Relaxed structures from a DFT study of Cl substituting for Si at the (113) twin boundary in C54 TiSi2

They can include metastable forms and reference structures, such as a clean host or a free molecule. Learned potentials proposed many of the starting structures, and made any amorphous part.

A bicrystal and its third vector (ClSi95Ti48), relaxed in r2SCAN:
144
Lattice="9.5151 0 0.0066 3.6002 7.5218 0.0056 0.0198 0.0117 28.5696" pbc="T T T"
Si 4.847 6.027 0.621
Si 9.605 6.027 0.629
Si 2.334 2.708 0.798
Si 7.091 2.709 0.801
Si 7.17 7.114 0.994
Si 11.928 7.113 0.999
Ti 4.738 3.605 1.322
Ti 9.496 3.604 1.326
Ti 1.094 0.755 1.961
Ti 5.853 0.755 1.963
Si 2.358 4.861 2.132
Si 7.113 4.861 2.134
Si 3.529 1.891 2.767
Si 8.286 1.891 2.766
Si 4.797 5.92 3.018
Si 9.553 5.922 3.026
Si 5.933 3.068 3.511
Si 10.689 3.069 3.514
Ti 7.146 7.048 3.67
Ti 11.903 7.048 3.678
Ti 3.535 4.157 4.307
Ti 8.293 4.157 4.309
Si 1.134 0.715 4.495
Si 5.891 0.714 4.499
Si 5.934 5.313 5.128
Si 10.692 5.316 5.134
Si 3.582 1.809 5.272
Si 8.337 1.809 5.274
Si 3.601 6.424 5.843
Si 8.359 6.422 5.846
Ti 5.943 2.949 6.055
Ti 10.7 2.951 6.053
Ti 2.356 0.048 6.632
Ti 7.114 0.05 6.637
Si 3.545 4.111 6.85
Si 8.303 4.109 6.857
Si 4.716 1.195 7.426
Si 9.472 1.199 7.428
Si 5.99 5.21 7.623
Si 10.742 5.209 7.629
Si 2.406 2.312 8.169
Si 7.164 2.312 8.188
Ti 3.584 6.367 8.383
Ti 8.337 6.365 8.39
Ti 9.525 3.448 9.011
Ti 4.761 3.452 8.996
Si 5.938 7.524 9.18
Si 10.691 7.521 9.186
Si 2.366 4.618 9.802
Si 7.124 4.609 9.809
Si 4.794 1.092 9.942
Si 9.547 1.085 9.949
Si 4.809 5.719 10.512
Si 9.566 5.718 10.519
Ti 2.371 2.272 10.695
Ti 7.139 2.261 10.731
Ti 7.18 6.824 11.31
Ti 11.913 6.825 11.325
Si 4.737 3.444 11.572
Si 9.525 3.458 11.607
Si 1.217 0.468 12.05
Si 5.966 0.478 12.094
Si 2.488 4.415 12.435
Si 7.263 4.42 12.449
Si 3.649 1.526 12.65
Si 8.516 1.526 12.668
Ti 4.747 5.659 13.034
Ti 9.508 5.676 13.049
Ti 5.965 2.62 13.769
Ti 10.749 2.589 13.821
Si 7.171 6.623 13.752
Si 11.856 6.635 13.782
Si 8.067 1.516 14.91
Si 3.843 1.56 14.903
Si 6.049 4.848 15.046
Si 10.763 4.896 15.052
Si 5.966 0.268 15.187
Cl 1.189 0.398 15.439
Ti 8.419 3.905 15.636
Ti 3.629 3.961 15.616
Ti 7.281 6.792 16.247
Ti 12.145 6.806 16.277
Si 6.046 2.68 16.435
Si 10.852 2.891 16.522
Si 9.619 5.637 17.061
Si 4.906 5.546 17.159
Si 3.568 1.634 17.311
Si 8.316 1.644 17.313
Si 7.219 4.475 17.807
Si 2.505 4.533 17.858
Ti 1.237 0.506 17.963
Ti 6.003 0.478 17.955
Ti 4.859 3.374 18.619
Ti 9.611 3.383 18.636
Si 7.274 6.827 18.798
Si 12.015 6.85 18.808
Si 2.463 2.229 19.449
Si 7.215 2.215 19.439
Si 4.815 5.724 19.623
Si 9.578 5.741 19.578
Si 4.797 1.11 20.15
Si 9.554 1.118 20.167
Ti 2.453 4.599 20.379
Ti 7.217 4.588 20.36
Ti 6.05 7.492 20.943
Ti 10.801 7.489 20.953
Si 4.858 3.423 21.167
Si 9.614 3.433 21.174
Si 3.679 6.348 21.75
Si 8.445 6.343 21.734
Si 2.412 2.324 21.943
Si 7.165 2.326 21.937
Si 5.994 5.229 22.489
Si 10.746 5.231 22.505
Ti 4.817 1.171 22.699
Ti 9.574 1.176 22.711
Ti 3.635 4.09 23.309
Ti 8.389 4.088 23.307
Si 2.465 0.015 23.486
Si 7.223 0.015 23.496
Si 6.032 2.921 24.118
Si 10.789 2.925 24.127
Si 3.608 6.456 24.261
Si 8.367 6.457 24.253
Si 3.589 1.819 24.828
Si 8.345 1.819 24.832
Ti 6.037 5.269 25.024
Ti 10.793 5.271 25.033
Ti 1.235 0.72 25.638
Ti 5.992 0.719 25.64
Si 3.65 4.081 25.878
Si 8.407 4.081 25.879
Si 7.19 7.077 26.416
Si 11.947 7.077 26.43
Si 5.88 3.129 26.786
Si 10.64 3.129 26.793
Si 4.679 6.005 26.93
Si 9.434 6.005 26.937
Ti 3.628 1.883 27.364
Ti 8.386 1.885 27.366
Si 1.215 0.934 28.071
Si 5.974 0.937 28.073
Ti 2.435 4.936 28.069
Ti 7.19 4.937 28.069
